Relaxed structures from a DFT study of SiHCl adsorbed on Ru(0001)

They can include metastable forms and reference structures, such as a clean host or a free molecule. Learned potentials proposed many of the starting structures, and made any amorphous part.

A slab (ClHRu64Si), relaxed in rev-vdW-DF2 with the first 32 atoms held:
67
Lattice="10.8425 0 0 -5.4212 9.3898 0 0 0 22.5" pbc="T T F"
Ru 0 1.565 6
Ru 2.711 1.565 6
Ru 5.421 1.565 6
Ru 8.132 1.565 6
Ru -1.355 3.912 6
Ru 1.355 3.912 6
Ru 4.066 3.912 6
Ru 6.777 3.912 6
Ru -2.711 6.26 6
Ru 0 6.26 6
Ru 2.711 6.26 6
Ru 5.421 6.26 6
Ru -4.066 8.607 6
Ru -1.355 8.607 6
Ru 1.355 8.607 6
Ru 4.066 8.607 6
Ru 1.355 0.783 8.138
Ru 4.066 0.783 8.138
Ru 6.777 0.783 8.138
Ru 9.487 0.783 8.138
Ru 0 3.13 8.138
Ru 2.711 3.13 8.138
Ru 5.421 3.13 8.138
Ru 8.132 3.13 8.138
Ru -1.355 5.477 8.138
Ru 1.355 5.477 8.138
Ru 4.066 5.477 8.138
Ru 6.777 5.477 8.138
Ru -2.711 7.825 8.138
Ru 0 7.825 8.138
Ru 2.711 7.825 8.138
Ru 5.421 7.825 8.138
Ru -1.351 3.899 10.243
Ru -4.066 8.608 10.24
Ru 0.008 1.56 10.274
Ru 2.715 1.56 10.265
Ru 5.428 1.565 10.276
Ru 8.136 1.558 10.275
Ru 1.359 3.907 10.267
Ru 4.075 3.909 10.265
Ru 6.786 3.91 10.279
Ru -2.7 6.259 10.273
Ru 0.006 6.263 10.256
Ru 2.723 6.255 10.276
Ru 5.43 6.258 10.279
Ru -1.343 8.6 10.258
Ru 1.368 8.607 10.274
Ru 4.069 8.603 10.278
Ru 1.364 0.776 12.331
Ru 4.064 0.782 12.331
Ru 6.776 0.784 12.334
Ru 9.496 0.785 12.333
Ru 0.003 3.136 12.331
Ru 2.712 3.129 12.33
Ru 5.413 3.104 12.327
Ru 8.143 3.1 12.327
Ru 1.356 5.471 12.33
Ru 4.045 5.479 12.327
Ru 0.015 7.828 12.337
Ru 2.715 7.816 12.334
Ru 5.407 7.841 12.327
Ru -1.3 5.44 12.367
Ru 6.752 5.461 12.383
Ru -2.711 7.886 12.371
Si -2.177 6.559 14.246
Cl 6.78 5.48 14.875
H -1.67 6.847 15.626

A slab (ClHRu64Si), relaxed in rev-vdW-DF2 with the first 32 atoms held:
67
Lattice="10.8425 0 0 -5.4212 9.3898 0 0 0 22.5" pbc="T T F"
Ru 0 1.565 6
Ru 2.711 1.565 6
Ru 5.421 1.565 6
Ru 8.132 1.565 6
Ru -1.355 3.912 6
Ru 1.355 3.912 6
Ru 4.066 3.912 6
Ru 6.777 3.912 6
Ru -2.711 6.26 6
Ru 0 6.26 6
Ru 2.711 6.26 6
Ru 5.421 6.26 6
Ru -4.066 8.607 6
Ru -1.355 8.607 6
Ru 1.355 8.607 6
Ru 4.066 8.607 6
Ru 1.355 0.783 8.138
Ru 4.066 0.783 8.138
Ru 6.777 0.783 8.138
Ru 9.487 0.783 8.138
Ru 0 3.13 8.138
Ru 2.711 3.13 8.138
Ru 5.421 3.13 8.138
Ru 8.132 3.13 8.138
Ru -1.355 5.477 8.138
Ru 1.355 5.477 8.138
Ru 4.066 5.477 8.138
Ru 6.777 5.477 8.138
Ru -2.711 7.825 8.138
Ru 0 7.825 8.138
Ru 2.711 7.825 8.138
Ru 5.421 7.825 8.138
Ru 0.005 1.56 10.267
Ru 2.717 1.559 10.265
Ru 5.428 1.553 10.275
Ru 8.139 1.56 10.269
Ru -1.353 3.909 10.265
Ru 1.363 3.911 10.273
Ru 4.072 3.907 10.266
Ru 6.775 3.905 10.258
Ru -2.704 6.264 10.265
Ru 0.007 6.259 10.265
Ru 2.716 6.258 10.267
Ru 5.432 6.26 10.272
Ru -4.056 8.603 10.262
Ru -1.34 8.607 10.282
Ru 1.353 8.609 10.276
Ru 4.069 8.601 10.255
Ru 1.354 0.782 12.329
Ru 4.068 0.787 12.332
Ru 6.786 0.786 12.331
Ru 9.49 0.777 12.33
Ru -0.008 3.126 12.326
Ru 2.709 3.106 12.347
Ru 5.436 3.103 12.331
Ru 8.132 3.133 12.329
Ru -1.355 5.471 12.329
Ru 1.34 5.484 12.349
Ru -2.692 7.831 12.335
Ru 0.007 7.816 12.333
Ru 2.7 7.846 12.331
Ru 4.018 5.445 12.409
Ru 6.852 5.429 12.372
Ru 5.421 7.91 12.377
H 2.719 4.703 13.467
Si 5.465 6.281 14.082
Cl 5.448 6.264 16.139

A slab (ClHRu64Si), relaxed in rev-vdW-DF2 with the first 32 atoms held:
67
Lattice="10.8425 0 0 -5.4212 9.3898 0 0 0 22.5" pbc="T T F"
Ru 0 1.565 6
Ru 2.711 1.565 6
Ru 5.421 1.565 6
Ru 8.132 1.565 6
Ru -1.355 3.912 6
Ru 1.355 3.912 6
Ru 4.066 3.912 6
Ru 6.777 3.912 6
Ru -2.711 6.26 6
Ru 0 6.26 6
Ru 2.711 6.26 6
Ru 5.421 6.26 6
Ru -4.066 8.607 6
Ru -1.355 8.607 6
Ru 1.355 8.607 6
Ru 4.066 8.607 6
Ru 1.355 0.783 8.138
Ru 4.066 0.783 8.138
Ru 6.777 0.783 8.138
Ru 9.487 0.783 8.138
Ru 0 3.13 8.138
Ru 2.711 3.13 8.138
Ru 5.421 3.13 8.138
Ru 8.132 3.13 8.138
Ru -1.355 5.477 8.138
Ru 1.355 5.477 8.138
Ru 4.066 5.477 8.138
Ru 6.777 5.477 8.138
Ru -2.711 7.825 8.138
Ru 0 7.825 8.138
Ru 2.711 7.825 8.138
Ru 5.421 7.825 8.138
Ru 0.007 1.562 10.262
Ru 2.72 1.562 10.281
Ru 5.421 1.555 10.258
Ru 8.137 1.561 10.262
Ru -1.348 3.904 10.275
Ru 1.367 3.91 10.273
Ru 4.076 3.904 10.261
Ru 6.785 3.918 10.254
Ru -2.706 6.256 10.278
Ru 0.006 6.253 10.277
Ru 2.715 6.252 10.263
Ru 5.434 6.254 10.265
Ru -4.064 8.606 10.28
Ru -1.352 8.603 10.275
Ru 1.364 8.602 10.274
Ru 4.071 8.601 10.262
Ru 4.071 0.745 12.331
Ru 1.347 0.759 12.326
Ru 6.784 0.774 12.324
Ru 9.486 0.78 12.327
Ru -0.022 3.132 12.323
Ru 8.134 3.127 12.324
Ru -1.356 5.466 12.328
Ru 1.317 5.498 12.328
Ru 6.809 5.49 12.333
Ru -2.716 7.826 12.332
Ru 0.007 7.829 12.329
Ru 2.697 7.837 12.327
Ru 5.431 7.841 12.329
Ru 2.642 3.095 12.41
Ru 5.503 3.066 12.37
Ru 4.047 5.576 12.408
Si 4.355 3.982 14.14
H 3.933 5.738 14.117
Cl 2.433 3.223 14.926

A slab (ClHRu64Si), relaxed in rev-vdW-DF2 with the first 32 atoms held:
67
Lattice="10.8425 0 0 -5.4212 9.3898 0 0 0 22.5" pbc="T T F"
Ru 0 1.565 6
Ru 2.711 1.565 6
Ru 5.421 1.565 6
Ru 8.132 1.565 6
Ru -1.355 3.912 6
Ru 1.355 3.912 6
Ru 4.066 3.912 6
Ru 6.777 3.912 6
Ru -2.711 6.26 6
Ru 0 6.26 6
Ru 2.711 6.26 6
Ru 5.421 6.26 6
Ru -4.066 8.607 6
Ru -1.355 8.607 6
Ru 1.355 8.607 6
Ru 4.066 8.607 6
Ru 1.355 0.783 8.138
Ru 4.066 0.783 8.138
Ru 6.777 0.783 8.138
Ru 9.487 0.783 8.138
Ru 0 3.13 8.138
Ru 2.711 3.13 8.138
Ru 5.421 3.13 8.138
Ru 8.132 3.13 8.138
Ru -1.355 5.477 8.138
Ru 1.355 5.477 8.138
Ru 4.066 5.477 8.138
Ru 6.777 5.477 8.138
Ru -2.711 7.825 8.138
Ru 0 7.825 8.138
Ru 2.711 7.825 8.138
Ru 5.421 7.825 8.138
Ru -1.356 3.918 10.239
Ru -4.057 8.593 10.24
Ru 0.009 1.561 10.265
Ru 2.717 1.554 10.258
Ru 5.427 1.564 10.27
Ru 8.141 1.562 10.271
Ru 1.355 3.915 10.259
Ru 4.084 3.915 10.254
Ru 6.781 3.905 10.28
Ru -2.701 6.255 10.274
Ru 0.009 6.253 10.277
Ru 2.718 6.252 10.269
Ru 5.425 6.256 10.278
Ru -1.35 8.607 10.276
Ru 1.365 8.605 10.269
Ru 4.077 8.605 10.27
Ru 4.093 0.756 12.337
Ru 6.779 0.787 12.332
Ru 9.482 0.776 12.339
Ru 5.45 3.127 12.331
Ru 8.138 3.122 12.326
Ru -1.348 5.484 12.331
Ru 1.352 5.508 12.339
Ru 4.084 5.5 12.332
Ru 6.781 5.475 12.332
Ru -2.699 7.824 12.33
Ru 0.006 7.828 12.33
Ru 2.716 7.821 12.331
Ru 5.422 7.827 12.327
Ru 1.361 0.74 12.374
Ru -0.031 3.147 12.371
Ru 2.76 3.155 12.408
Si 1.334 2.33 14.13
H 2.972 3.268 14.073
Cl 1.321 2.325 16.186

A slab (ClHRu64Si), relaxed in rev-vdW-DF2 with the first 32 atoms held:
67
Lattice="10.8425 0 0 -5.4212 9.3898 0 0 0 22.5" pbc="T T F"
Ru 0 1.565 6
Ru 2.711 1.565 6
Ru 5.421 1.565 6
Ru 8.132 1.565 6
Ru -1.355 3.912 6
Ru 1.355 3.912 6
Ru 4.066 3.912 6
Ru 6.777 3.912 6
Ru -2.711 6.26 6
Ru 0 6.26 6
Ru 2.711 6.26 6
Ru 5.421 6.26 6
Ru -4.066 8.607 6
Ru -1.355 8.607 6
Ru 1.355 8.607 6
Ru 4.066 8.607 6
Ru 1.355 0.783 8.138
Ru 4.066 0.783 8.138
Ru 6.777 0.783 8.138
Ru 9.487 0.783 8.138
Ru 0 3.13 8.138
Ru 2.711 3.13 8.138
Ru 5.421 3.13 8.138
Ru 8.132 3.13 8.138
Ru -1.355 5.477 8.138
Ru 1.355 5.477 8.138
Ru 4.066 5.477 8.138
Ru 6.777 5.477 8.138
Ru -2.711 7.825 8.138
Ru 0 7.825 8.138
Ru 2.711 7.825 8.138
Ru 5.421 7.825 8.138
Ru -1.363 3.91 10.232
Ru 4.084 3.912 10.235
Ru 0.006 1.561 10.267
Ru 2.716 1.561 10.265
Ru 5.423 1.561 10.274
Ru 8.143 1.561 10.275
Ru 1.362 3.907 10.266
Ru 6.784 3.908 10.27
Ru 2.717 6.249 10.274
Ru -2.703 6.263 10.279
Ru 0.009 6.251 10.275
Ru 5.427 6.262 10.277
Ru -4.059 8.593 10.274
Ru -1.35 8.604 10.27
Ru 1.361 8.601 10.27
Ru 4.074 8.605 10.27
Ru 4.099 0.78 12.332
Ru 6.777 0.778 12.332
Ru 9.462 0.779 12.333
Ru 5.422 3.123 12.327
Ru 8.136 3.124 12.329
Ru -1.35 5.477 12.329
Ru 1.359 5.495 12.349
Ru 4.069 5.477 12.33
Ru 6.78 5.474 12.33
Ru -2.693 7.797 12.33
Ru 0.001 7.819 12.335
Ru 2.714 7.82 12.334
Ru 5.408 7.794 12.33
Ru 1.359 0.755 12.372
Ru -0.031 3.14 12.363
Ru 2.749 3.138 12.365
Si 1.356 2.94 14.26
Cl 1.37 0.768 14.881
H 1.356 3.537 15.633

A slab (ClHRu64Si), relaxed in rev-vdW-DF2 with the first 32 atoms held:
67
Lattice="10.8425 0 0 -5.4212 9.3898 0 0 0 22.5" pbc="T T F"
Ru 0 1.565 6
Ru 2.711 1.565 6
Ru 5.421 1.565 6
Ru 8.132 1.565 6
Ru -1.355 3.912 6
Ru 1.355 3.912 6
Ru 4.066 3.912 6
Ru 6.777 3.912 6
Ru -2.711 6.26 6
Ru 0 6.26 6
Ru 2.711 6.26 6
Ru 5.421 6.26 6
Ru -4.066 8.607 6
Ru -1.355 8.607 6
Ru 1.355 8.607 6
Ru 4.066 8.607 6
Ru 1.355 0.783 8.138
Ru 4.066 0.783 8.138
Ru 6.777 0.783 8.138
Ru 9.487 0.783 8.138
Ru 0 3.13 8.138
Ru 2.711 3.13 8.138
Ru 5.421 3.13 8.138
Ru 8.132 3.13 8.138
Ru -1.355 5.477 8.138
Ru 1.355 5.477 8.138
Ru 4.066 5.477 8.138
Ru 6.777 5.477 8.138
Ru -2.711 7.825 8.138
Ru 0 7.825 8.138
Ru 2.711 7.825 8.138
Ru 5.421 7.825 8.138
Ru 5.423 1.55 10.239
Ru -2.697 6.266 10.238
Ru 0.002 1.564 10.268
Ru 2.719 1.565 10.276
Ru 8.136 1.561 10.27
Ru -1.35 3.911 10.27
Ru 1.365 3.909 10.271
Ru 4.071 3.9 10.259
Ru 6.781 3.91 10.264
Ru 0.01 6.253 10.279
Ru 2.705 6.263 10.253
Ru 5.434 6.262 10.258
Ru -4.061 8.6 10.276
Ru -1.348 8.603 10.272
Ru 1.366 8.603 10.28
Ru 4.073 8.601 10.271
Ru 1.351 0.785 12.328
Ru 4.062 0.778 12.331
Ru 6.781 0.79 12.325
Ru 9.484 0.78 12.332
Ru 0.001 3.134 12.332
Ru 2.689 3.104 12.34
Ru 8.144 3.123 12.338
Ru -1.359 5.47 12.325
Ru 1.333 5.475 12.33
Ru -2.709 7.831 12.331
Ru 0.004 7.822 12.332
Ru 2.702 7.845 12.33
Ru 5.434 7.856 12.34
Ru 5.426 3.087 12.371
Ru 4.023 5.502 12.405
Ru 6.816 5.495 12.371
Si 5.449 4.679 14.126
H 3.811 5.62 14.072
Cl 5.474 4.667 16.181
